Relaxed point defects in ZrSn2O6 (P-31m)

Each is one defect in a periodic cell, named by the atoms that it adds and removes. Nearby atoms may have rearranged, and its site needn't be the most stable one. Unless it was free, the lattice is the bulk crystal's, which may come from another functional.

One O vacancy (O47Sn16Zr8), relaxed in r2SCAN:
71
Lattice="-10.5329 0 0 5.2665 -9.1218 0 -7.8997 13.6827 9.158" pbc="T T T"
Zr -2.622 -4.553 0.032
Zr 2.632 -4.568 0.029
Zr -5.206 0.001 0.016
O -3.501 -6.103 1.184
O 1.756 -6.092 1.223
O -6.118 -4.567 1.198
O -0.849 -4.553 1.211
O -8.769 -3.015 1.193
O -3.507 -3.028 1.215
O -6.09 -1.515 1.182
O -0.861 -1.511 1.209
O -3.454 -0.003 1.209
O -11.401 1.512 1.204
O -6.083 1.519 1.187
Sn -7.9 -1.394 2.237
Sn -7.894 1.396 2.235
Sn -5.28 -3.03 2.303
Sn 0.035 -3.038 2.308
Sn -2.617 -1.53 2.332
Sn -2.627 1.53 2.332
Sn -10.501 3.039 2.285
Sn -5.281 3.032 2.327
O -7.049 -2.979 3.364
O -1.725 -3.045 3.405
O -4.358 -1.554 3.422
O -9.665 -1.499 3.402
O -1.769 0.006 3.419
O -9.662 1.518 3.394
O -4.364 1.54 3.43
O -12.25 3.043 3.401
O -7.06 2.98 3.367
O -9.675 4.567 3.402
O -4.389 4.557 3.413
O -6.947 -0.01 3.546
Zr -10.517 0.024 4.586
Zr -5.244 -0.024 4.602
Zr -7.913 4.532 4.569
Zr -13.128 4.592 4.564
O -6.123 4.557 5.741
O -8.773 -0.008 5.804
O -3.471 0.012 5.818
O -6.163 1.516 5.78
O -11.416 1.554 5.81
O -8.787 3.033 5.797
O -3.494 3.054 5.794
O -11.392 4.565 5.798
O -14.039 6.091 5.785
O -8.775 6.069 5.804
O -11.407 7.56 5.826
O -6.175 7.614 5.761
Sn -5.278 3.015 6.813
Sn -5.288 6.112 6.804
Sn -7.904 1.512 6.892
Sn -2.622 1.531 6.906
Sn -10.529 3.048 6.912
Sn -10.521 6.07 6.918
Sn -13.156 7.596 6.903
Sn -7.904 7.607 6.895
O -6.994 3.032 7.96
O -12.286 3.07 8.029
O -4.469 4.568 7.953
O -12.292 6.051 8.026
O -6.989 6.094 7.962
O -9.64 7.587 8.01
O -4.384 7.563 7.981
O -12.296 9.12 7.997
O -7.024 9.125 8.004
O -14.912 10.656 8.002
O -9.644 10.685 7.991
O -9.695 4.557 8.053
Zr -2.841 4.562 9.058
